Relaxed structures: Pmn21 Cu2HgSiSe4(110) on P-3m1 BaMg2Sb2(0001)

2 cells of Cu2HgSiSe4(110) on 7 of BaMg2Sb2(0001), with [1-11] along [5-4-10]; the film is strained by +4.4% and −3.9% in the plane and −0.6% along its normal. The learned potential PET-MAD placed the film on the substrate, for up to three pairs of terminations. DFT then relaxed up to 6 Å on each side of the interface, with the rest of the substrate held and the rest of the film rigid, and the same atoms of each slab alone.

The interface (21 Ba, 40 Cu, 20 Hg, 42 Mg, 42 Sb, 80 Se and 20 Si atoms), relaxed in r2SCAN+rVV10:
265
Lattice="-2.3879 12.4081 0 -9.5518 -8.2721 0 0 0 64" pbc="T T F"
Mg -9.556 -2.755 7.738
Mg -4.78 -2.755 7.738
Mg -7.168 1.381 7.738
Mg -2.392 1.381 7.738
Mg -9.556 5.517 7.738
Mg -4.78 5.517 7.738
Mg -2.392 9.653 7.738
Sb -9.554 -5.514 8.271
Sb -7.166 -1.378 8.271
Sb -2.39 -1.378 8.271
Sb -9.554 2.758 8.271
Sb -4.778 2.758 8.271
Sb -7.166 6.894 8.271
Sb -2.39 6.894 8.271
Ba -9.55 -8.269 10.576
Ba -7.162 -4.133 10.576
Ba -9.55 0.003 10.576
Ba -4.774 0.003 10.576
Ba -7.162 4.139 10.576
Ba -2.387 4.139 10.576
Ba -4.774 8.275 10.576
Sb -9.552 -2.757 12.758
Sb -4.776 -2.757 12.758
Sb -7.164 1.379 12.758
Sb -2.388 1.379 12.758
Sb -9.552 5.515 12.758
Sb -4.776 5.515 12.758
Sb -2.388 9.651 12.758
Mg -9.552 -5.515 13.636
Mg -7.164 -1.379 13.636
Mg -2.388 -1.379 13.636
Mg -9.552 2.757 13.636
Mg -4.776 2.757 13.636
Mg -7.164 6.893 13.636
Mg -2.388 6.893 13.636
Mg -9.552 -2.757 15.654
Mg -4.776 -2.757 15.654
Mg -7.164 1.379 15.654
Mg -2.388 1.379 15.654
Mg -9.552 5.515 15.654
Mg -4.776 5.515 15.654
Mg -2.388 9.651 15.654
Sb -9.552 -5.515 16.532
Sb -7.164 -1.379 16.532
Sb -2.388 -1.379 16.532
Sb -9.552 2.757 16.532
Sb -4.776 2.757 16.532
Sb -7.164 6.893 16.532
Sb -2.388 6.893 16.532
Ba -7.164 -4.136 18.719
Ba -9.552 0 18.719
Ba -4.776 0 18.719
Ba 0 0 18.719
Ba -7.164 4.136 18.719
Ba -2.388 4.136 18.719
Ba -4.776 8.272 18.719
Sb -9.552 -2.757 20.907
Sb -4.776 -2.757 20.907
Sb -7.164 1.379 20.907
Sb -2.388 1.379 20.907
Sb -9.552 5.515 20.907
Sb -4.776 5.515 20.907
Sb -2.388 9.651 20.907
Mg -9.552 -5.515 21.785
Mg -7.164 -1.379 21.785
Mg -2.388 -1.379 21.785
Mg -9.552 2.757 21.785
Mg -4.776 2.757 21.785
Mg -7.164 6.893 21.785
Mg -2.388 6.893 21.785
Mg -9.552 -2.757 23.803
Mg -4.776 -2.757 23.803
Mg -7.164 1.379 23.803
Mg -2.388 1.379 23.803
Mg -9.552 5.515 23.803
Mg -4.776 5.515 23.803
Mg -2.388 9.651 23.803
Sb -9.552 -5.515 24.68
Sb -7.164 -1.379 24.68
Sb -2.388 -1.379 24.68
Sb -9.552 2.757 24.68
Sb -4.776 2.757 24.68
Sb -7.164 6.893 24.68
Sb -2.388 6.893 24.68
Ba -9.55 -8.243 26.811
Ba -7.191 4.097 26.754
Ba -4.84 8.337 26.84
Ba -7.221 -4.064 26.87
Ba -9.499 -0.035 26.924
Ba -4.694 -0.028 26.921
Ba -2.354 4.025 26.908
Sb -9.584 5.57 28.762
Sb -4.871 5.481 28.887
Sb -2.332 9.737 29.032
Sb -4.843 -2.739 29.144
Sb -2.25 1.233 29.15
Sb -7.004 1.365 29.078
Sb -9.668 -2.874 29.354
Mg -7.361 6.957 29.653
Mg -9.258 3.012 29.78
Mg -2.558 6.923 29.764
Mg -7.231 -1.418 30.033
Mg -4.539 2.577 30.019
Mg -9.439 -5.715 30.067
Mg -2.474 -1.438 30.095
Hg -10.709 1.128 31.498
Hg -5.641 5.503 31.509
Cu -1.238 4.987 31.61
Cu -6.642 1.484 31.674
Se -7.805 3.696 31.886
Se -8.336 -0.2 32.145
Se -3.404 3.874 32.074
Se -2.823 7.409 32.316
Se -7.851 -5.919 32.79
Se -2.902 -1.816 32.785
Cu -6.155 -4.422 33.317
Si -9.307 4.465 33.389
Si -4.46 8.527 33.387
Cu -1.294 -0.284 33.453
Se -11.061 2.975 33.453
Se -6.335 7.151 33.45
Se -5.312 1.218 33.692
Se -10.05 -3.009 33.912
Si -3.668 2.789 34.046
Si -8.489 -1.354 34.096
Se -6.422 -2.358 34.381
Cu -4.5 -0.897 34.448
Se -1.659 1.756 34.488
Cu -9.225 -5.126 34.582
Cu -11.012 1.569 35.37
Se -8.249 4.398 35.423
Cu -6.251 5.705 35.351
Se -3.48 8.559 35.462
Hg -7.065 1.909 35.637
Se -9.085 0.155 35.742
Se -4.329 4.269 35.705
Hg -2.366 6.086 35.685
Se -8.475 -5.373 36.827
Hg -6.465 -3.657 36.784
Se -3.76 -1.233 36.756
Hg -1.708 0.415 36.861
Se -11.381 3.175 37.16
Cu -9.771 4.928 37.173
Se -6.606 7.311 37.16
Cu -4.995 9.064 37.173
Cu -9.004 -0.774 37.928
Cu -4.229 3.362 37.928
Se -5.932 1.714 38.169
Se -1.156 5.85 38.169
Si -9.898 -4.561 38.46
Si -5.122 -0.425 38.46
Se -6.955 -1.782 38.604
Se -2.179 2.354 38.604
Se -8.339 4.645 39.056
Se -3.563 8.781 39.056
Si -11.516 2.132 39.2
Si -6.74 6.268 39.2
Se -9.51 1.027 39.489
Se -4.734 5.163 39.489
Cu -7.641 2.471 39.736
Cu -2.865 6.607 39.736
Se -8.85 -4.578 40.501
Cu -6.885 -3.234 40.492
Se -4.074 -0.442 40.501
Cu -2.109 0.902 40.492
Hg -10.147 5.369 40.881
Se -7.351 7.75 40.862
Hg -5.371 9.505 40.881
Se -2.575 11.886 40.862
Hg -9.483 -0.217 41.915
Se -6.728 2.214 41.937
Hg -4.707 3.919 41.915
Se -1.952 6.35 41.937
Se -7.207 -1.645 42.299
Cu -5.597 0.108 42.312
Se -2.431 2.491 42.299
Cu -0.821 4.244 42.312
Cu -7.218 6.814 43.066
Cu -2.442 10.95 43.066
Se -8.921 5.166 43.308
Se -4.146 9.302 43.308
Si -8.111 3.026 43.599
Si -3.335 7.163 43.599
Se -9.944 1.67 43.743
Se -5.168 5.806 43.743
Se -8.94 -4.311 44.195
Se -4.165 -0.175 44.195
Si -7.342 -2.688 44.339
Si -2.566 1.448 44.339
Se -5.336 -3.793 44.628
Se -0.56 0.343 44.628
Cu -8.242 -6.485 44.875
Cu -3.467 -2.349 44.875
Cu -9.874 0.218 45.631
Se -7.063 3.01 45.64
Cu -5.098 4.354 45.631
Se -2.288 7.146 45.64
Se -7.952 -1.206 46.002
Hg -5.972 0.549 46.02
Se -3.176 2.93 46.002
Hg -1.196 4.685 46.02
Se -9.717 5.665 47.076
Hg -7.696 7.371 47.053
Se -4.941 9.801 47.076
Hg -2.92 11.507 47.053
Se -10.196 1.807 47.438
Se -5.42 5.943 47.438
Cu -8.586 3.56 47.451
Cu -3.81 7.696 47.451
Cu -7.819 -2.142 48.206
Cu -3.043 1.994 48.206
Se -9.523 -3.79 48.447
Se -4.747 0.346 48.447
Si -8.713 -5.93 48.738
Si -3.937 -1.794 48.738
Se -5.769 -3.15 48.882
Se -0.994 0.986 48.882
Se -7.154 3.277 49.334
Se -2.378 7.413 49.334
Si -10.331 0.764 49.478
Si -5.555 4.9 49.478
Se -8.325 -0.342 49.767
Se -3.549 3.794 49.767
Cu -6.456 1.103 50.014
Cu -1.68 5.239 50.014
Se -7.665 -5.947 50.779
Cu -5.7 -4.602 50.77
Se -2.889 -1.811 50.779
Cu -0.924 -0.466 50.77
Se -10.941 2.246 51.14
Se -6.165 6.382 51.14
Hg -8.962 4.001 51.159
Hg -4.186 8.137 51.159
Se -10.274 -3.335 52.183
Hg -8.264 -1.589 52.221
Se -5.498 0.801 52.183
Hg -3.488 2.547 52.221
Se -6 -3.055 52.577
Se -1.224 1.081 52.577
Cu -9.154 -5.423 52.695
Cu -4.378 -1.287 52.695
Cu -10.772 1.64 53.456
Se -7.527 3.833 53.47
Cu -5.996 5.776 53.456
Se -2.751 7.969 53.47
Si -6.876 1.664 53.832
Si -2.1 5.8 53.832
Se -8.756 0.394 53.996
Se -3.98 4.53 53.996
Cu -9.639 4.165 54.338
Cu -4.864 8.301 54.338
Se -7.662 -5.849 54.525
Se -2.886 -1.713 54.525
Si -6.096 -4.162 54.608
Si -1.32 -0.026 54.608
Cu -8.48 -1.585 55.205
Cu -3.704 2.551 55.205
Se -11.396 3.014 55.273
Se -6.62 7.15 55.273
Hg -9.903 -4.921 55.559
Hg -5.127 -0.785 55.559
Se -10.6 -2.45 55.851
Se -5.824 1.686 55.851
Se -6.726 -2.722 56.272
Se -1.95 1.414 56.272

The strained slab of Pmn21 Cu2HgSiSe4(110) alone (40 Cu, 20 Hg, 80 Se and 20 Si atoms), relaxed in r2SCAN+rVV10:
160
Lattice="-2.3879 12.4081 0 -9.5518 -8.2721 0 0 0 38.4" pbc="T T F"
Se -8.031 3.634 6.889
Se -3.255 7.77 6.889
Se -8.328 -0.235 7.31
Se -3.552 3.901 7.31
Hg -10.678 0.797 7.654
Hg -5.902 4.934 7.654
Se -7.796 -5.931 7.944
Se -3.02 -1.795 7.944
Cu -7.163 1.729 7.957
Cu -2.387 5.865 7.957
Se -11.256 3.167 8.638
Si -9.353 4.466 8.567
Se -6.48 7.303 8.638
Si -4.577 8.602 8.567
Cu -6.379 -4.363 8.857
Cu -1.603 -0.227 8.857
Se -10.016 -2.955 9.153
Se -5.24 1.181 9.153
Si -8.492 -1.26 9.337
Si -3.716 2.876 9.337
Cu -9.075 -5.097 9.749
Se -6.436 -2.22 9.707
Cu -4.299 -0.961 9.749
Se -1.66 1.917 9.707
Cu -11.066 1.632 10.472
Cu -6.29 5.768 10.472
Se -8.264 4.408 10.599
Se -3.489 8.544 10.599
Hg -7.123 1.952 10.937
Hg -2.347 6.088 10.937
Se -9.159 0.222 10.986
Se -4.383 4.358 10.986
Se -8.472 -5.369 12.045
Hg -6.448 -3.668 12.02
Se -3.696 -1.233 12.045
Hg -1.672 0.468 12.02
Se -11.374 3.174 12.383
Cu -9.764 4.928 12.396
Se -6.598 7.311 12.383
Cu -4.988 9.064 12.396
Cu -8.997 -0.775 13.15
Cu -4.221 3.361 13.15
Se -5.925 1.713 13.392
Se -1.149 5.849 13.392
Si -9.89 -4.562 13.682
Si -5.114 -0.426 13.682
Se -6.947 -1.782 13.826
Se -2.171 2.354 13.826
Se -8.332 4.644 14.279
Se -3.556 8.78 14.279
Si -11.509 2.132 14.423
Si -6.733 6.268 14.423
Se -9.503 1.026 14.711
Se -4.727 5.162 14.711
Cu -7.634 2.471 14.959
Cu -2.858 6.607 14.959
Se -8.843 -4.579 15.724
Cu -6.877 -3.235 15.714
Se -4.067 -0.443 15.724
Cu -2.102 0.902 15.714
Hg -10.139 5.368 16.104
Se -7.343 7.749 16.085
Hg -5.364 9.504 16.104
Se -2.567 11.885 16.085
Hg -9.476 -0.217 17.137
Hg -4.7 3.919 17.137
Se -6.72 2.213 17.16
Se -1.945 6.349 17.16
Cu -10.365 -4.029 17.535
Se -7.2 -1.646 17.522
Cu -5.589 0.107 17.535
Se -2.424 2.49 17.522
Cu -7.211 6.813 18.289
Cu -2.435 10.949 18.289
Se -8.914 5.165 18.531
Se -4.138 9.301 18.531
Si -8.104 3.026 18.822
Si -3.328 7.162 18.822
Se -9.937 1.669 18.965
Se -5.161 5.806 18.965
Se -8.933 -4.312 19.418
Se -4.157 -0.176 19.418
Si -7.334 -2.689 19.562
Si -2.558 1.447 19.562
Se -5.329 -3.794 19.85
Se -0.553 0.342 19.85
Cu -8.235 -6.486 20.098
Cu -3.459 -2.35 20.098
Cu -9.867 0.217 20.853
Se -7.056 3.009 20.863
Cu -5.091 4.353 20.853
Se -2.28 7.145 20.863
Se -7.945 -1.207 21.224
Hg -5.965 0.548 21.242
Se -3.169 2.929 21.224
Hg -1.189 4.684 21.242
Se -9.71 5.665 22.299
Hg -7.689 7.37 22.276
Se -4.934 9.801 22.299
Hg -2.913 11.507 22.276
Se -10.189 1.806 22.661
Cu -8.579 3.559 22.674
Se -5.413 5.942 22.661
Cu -3.803 7.695 22.674
Cu -7.812 -2.143 23.428
Cu -3.036 1.993 23.428
Se -9.516 -3.791 23.67
Se -4.74 0.345 23.67
Si -8.705 -5.931 23.96
Si -3.929 -1.795 23.96
Se -5.762 -3.151 24.104
Se -0.986 0.985 24.104
Se -7.147 3.276 24.557
Se -2.371 7.412 24.557
Si -10.324 0.763 24.701
Si -5.548 4.899 24.701
Se -8.318 -0.342 24.989
Se -3.542 3.794 24.989
Cu -6.449 1.102 25.237
Cu -1.673 5.238 25.237
Se -7.658 -5.948 26.002
Cu -5.692 -4.603 25.992
Se -2.882 -1.812 26.002
Cu -0.916 -0.467 25.992
Se -10.934 2.245 26.363
Hg -8.954 4 26.381
Se -6.158 6.381 26.363
Hg -4.178 8.136 26.381
Se -10.266 -3.336 27.405
Hg -8.257 -1.59 27.444
Se -5.49 0.8 27.405
Hg -3.481 2.546 27.444
Se -5.993 -3.056 27.799
Se -1.217 1.08 27.799
Cu -9.147 -5.424 27.918
Cu -4.371 -1.288 27.918
Cu -10.765 1.639 28.679
Se -7.52 3.832 28.692
Cu -5.989 5.775 28.679
Se -2.744 7.968 28.692
Si -6.869 1.664 29.054
Si -2.093 5.799 29.054
Se -8.748 0.393 29.219
Se -3.973 4.529 29.219
Cu -9.632 4.164 29.561
Cu -4.856 8.3 29.561
Se -7.655 -5.85 29.748
Se -2.879 -1.714 29.748
Si -6.089 -4.163 29.831
Si -1.313 -0.027 29.831
Cu -8.473 -1.586 30.427
Cu -3.697 2.55 30.427
Se -11.389 3.014 30.496
Se -6.613 7.15 30.496
Hg -9.896 -4.922 30.781
Hg -5.12 -0.786 30.781
Se -10.593 -2.451 31.073
Se -5.817 1.685 31.073
Se -6.718 -2.722 31.494
Se -1.942 1.413 31.494
